Relaxed structures: Pm-3m RuAl(110) on Im-3m Mo(110)

6 cells of RuAl(110) on 11 of Mo(110), with [1-11] along [1-13]; the film is strained by +1.2% and +1.2% in the plane and −0.7% along its normal. The learned potential PET-MAD placed the film on the substrate, for up to three pairs of terminations. DFT then relaxed up to 6 Å on each side of the interface, with the rest of the substrate held and the rest of the film rigid, and the same atoms of each slab alone.

The interface (36 Al, 66 Mo and 36 Ru atoms), relaxed in r2SCAN+rVV10:
138
Lattice="0.909 5.142 0 -14.5438 2.571 0 0 0 38.4" pbc="T T F"
Mo -7.273 1.288 7.365
Mo -4.546 1.288 7.365
Mo -1.819 1.288 7.365
Mo -13.636 3.859 7.365
Mo -10.909 3.859 7.365
Mo -8.182 3.859 7.365
Mo -5.455 3.859 7.365
Mo -2.728 3.859 7.365
Mo -0.001 3.859 7.365
Mo -11.818 6.43 7.365
Mo -9.091 6.43 7.365
Mo 0 0 9.486
Mo -11.817 2.571 9.486
Mo -9.09 2.571 9.486
Mo -6.363 2.571 9.486
Mo -3.636 2.571 9.486
Mo -0.909 2.571 9.486
Mo -12.726 5.142 9.486
Mo -9.999 5.142 9.486
Mo -7.272 5.142 9.486
Mo -4.545 5.142 9.486
Mo -1.818 5.142 9.486
Mo -7.272 1.286 11.711
Mo -4.545 1.286 11.711
Mo -1.818 1.286 11.711
Mo -13.635 3.857 11.711
Mo -10.908 3.857 11.711
Mo -8.181 3.857 11.711
Mo -5.454 3.857 11.711
Mo -2.727 3.856 11.711
Mo 0 3.856 11.711
Mo -11.817 6.428 11.711
Mo -9.09 6.428 11.711
Mo -0.003 0.011 13.936
Mo -6.363 2.548 13.925
Mo -11.818 2.568 13.93
Mo -9.096 2.558 13.947
Mo -3.636 2.563 13.944
Mo -0.91 2.58 13.925
Mo -12.721 5.145 13.946
Mo -9.996 5.137 13.929
Mo -7.269 5.12 13.937
Mo -4.547 5.124 13.935
Mo -1.816 5.145 13.935
Mo -4.551 1.259 16.142
Mo -8.18 3.784 16.139
Mo -13.64 3.91 16.138
Mo -2.722 3.851 16.141
Mo -9.086 6.384 16.145
Mo -11.819 6.457 16.143
Mo -1.818 1.304 16.162
Mo -5.456 3.808 16.162
Mo -10.909 3.852 16.163
Mo 0.016 3.896 16.159
Mo -6.378 6.361 16.156
Mo -11.774 2.645 18.27
Mo -4.562 5.043 18.332
Mo -10.056 5.062 18.288
Mo -1.812 5.182 18.335
Mo -9.037 2.43 18.428
Mo -6.348 2.414 18.366
Mo -3.638 2.543 18.422
Mo -14.464 2.724 18.369
Mo -0.927 2.675 18.366
Mo -7.36 4.944 18.368
Mo -12.764 5.258 18.442
Ru 0.344 4.269 20.502
Ru -6.713 5.905 20.502
Ru -2.536 1.403 20.559
Ru -9.946 2.871 20.635
Ru -4.744 3.637 20.563
Ru -11.898 4.682 20.643
Al -5.075 1.096 20.73
Al -2.201 3.943 20.727
Al -11.644 7.25 20.73
Al 0.037 1.733 20.759
Al -7.32 3.295 20.759
Al -9.271 5.433 20.763
Ru -1.074 2.89 22.75
Ru -3.184 5.082 22.733
Ru -10.462 6.355 22.748
Al -1.522 0.314 22.759
Al -8.782 1.711 22.755
Ru -6.206 2.126 22.751
Al -3.639 2.511 22.752
Ru -13.499 3.289 22.753
Ru -8.322 4.281 22.764
Al -5.754 4.701 22.762
Al -13.046 5.862 22.753
Al -10.91 3.786 22.878
Al -5.155 1.011 24.843
Ru -2.586 1.424 24.843
Al -0.017 1.833 24.845
Ru -4.693 3.584 24.843
Al -2.126 3.996 24.842
Ru 0.445 4.406 24.842
Ru -6.818 5.74 24.842
Al -12.424 2.273 24.858
Ru -9.834 2.717 24.864
Al -7.261 3.167 24.852
Ru -11.991 4.855 24.863
Al -9.404 5.3 24.859
Al -1.519 0.36 26.928
Al -8.791 1.645 26.928
Ru -6.215 2.074 26.945
Al -3.64 2.502 26.928
Ru -1.064 2.931 26.945
Ru -13.487 3.36 26.945
Al -10.912 3.788 26.928
Ru -8.336 4.217 26.945
Al -5.761 4.645 26.928
Ru -3.185 5.074 26.945
Al -13.033 5.93 26.928
Ru -10.457 6.359 26.945
Al -5.156 1.001 29.031
Ru -2.58 1.429 28.995
Al -0.005 1.858 29.031
Al -12.428 2.286 29.031
Ru -9.852 2.714 28.995
Al -7.277 3.143 29.031
Ru -4.701 3.571 28.995
Al -2.126 4 29.031
Ru 0.45 4.428 28.995
Ru -11.973 4.857 28.995
Al -9.398 5.286 29.031
Ru -6.822 5.714 28.995
Al -1.521 0.357 31.048
Al -8.792 1.643 31.048
Al -3.642 2.5 31.048
Al -10.913 3.785 31.048
Al -5.763 4.642 31.048
Al -13.034 5.928 31.048
Ru -6.216 2.071 31.078
Ru -1.065 2.928 31.078
Ru -13.488 3.356 31.078
Ru -8.336 4.213 31.078
Ru -3.186 5.07 31.078
Ru -10.458 6.356 31.078

The strained slab of Pm-3m RuAl(110) alone (36 Al and 36 Ru atoms), relaxed in r2SCAN+rVV10:
72
Lattice="0.909 5.142 0 -14.5438 2.571 0 0 0 24" pbc="T T F"
Al -5.149 0.969 6.829
Ru -2.574 1.397 6.795
Al 0.002 1.826 6.829
Al -12.421 2.255 6.829
Ru -9.846 2.683 6.795
Al -7.27 3.112 6.829
Ru -4.695 3.54 6.795
Al -2.119 3.969 6.829
Ru 0.456 4.397 6.795
Ru -11.967 4.825 6.795
Al -9.391 5.254 6.829
Ru -6.816 5.682 6.795
Al -1.514 0.326 8.861
Al -8.786 1.611 8.861
Ru -6.21 2.04 8.891
Al -3.635 2.468 8.861
Ru -1.059 2.897 8.891
Ru -13.482 3.325 8.891
Al -10.907 3.754 8.861
Ru -8.331 4.182 8.891
Al -5.756 4.611 8.861
Ru -3.18 5.039 8.892
Al -13.028 5.896 8.861
Ru -10.452 6.325 8.892
Ru -2.574 1.398 10.947
Ru -9.846 2.683 10.947
Ru -4.695 3.54 10.947
Ru 0.456 4.397 10.947
Ru -11.967 4.826 10.947
Ru -6.816 5.683 10.947
Al -5.149 0.969 10.96
Al 0.002 1.826 10.96
Al -12.421 2.255 10.96
Al -7.27 3.112 10.96
Al -2.119 3.969 10.96
Al -9.391 5.254 10.96
Al -1.514 0.326 13.031
Al -8.786 1.612 13.031
Ru -6.21 2.041 13.048
Al -3.635 2.469 13.031
Ru -1.058 2.898 13.048
Ru -13.481 3.327 13.048
Al -10.907 3.754 13.031
Ru -8.33 4.184 13.048
Al -5.756 4.611 13.031
Ru -3.179 5.04 13.048
Al -13.028 5.897 13.031
Ru -10.451 6.326 13.048
Al -5.151 0.968 15.134
Ru -2.575 1.396 15.098
Al 0 1.824 15.134
Al -12.423 2.253 15.134
Ru -9.847 2.681 15.098
Al -7.272 3.11 15.134
Ru -4.696 3.538 15.098
Al -2.121 3.967 15.134
Ru 0.455 4.395 15.098
Ru -11.968 4.824 15.098
Al -9.393 5.253 15.134
Ru -6.817 5.681 15.098
Al -1.515 0.324 17.151
Al -8.787 1.609 17.151
Ru -6.21 2.037 17.181
Al -3.636 2.466 17.151
Ru -1.059 2.894 17.181
Ru -13.482 3.323 17.181
Al -10.908 3.752 17.151
Ru -8.331 4.18 17.181
Al -5.757 4.609 17.151
Ru -3.18 5.037 17.181
Al -13.029 5.894 17.151
Ru -10.452 6.322 17.181
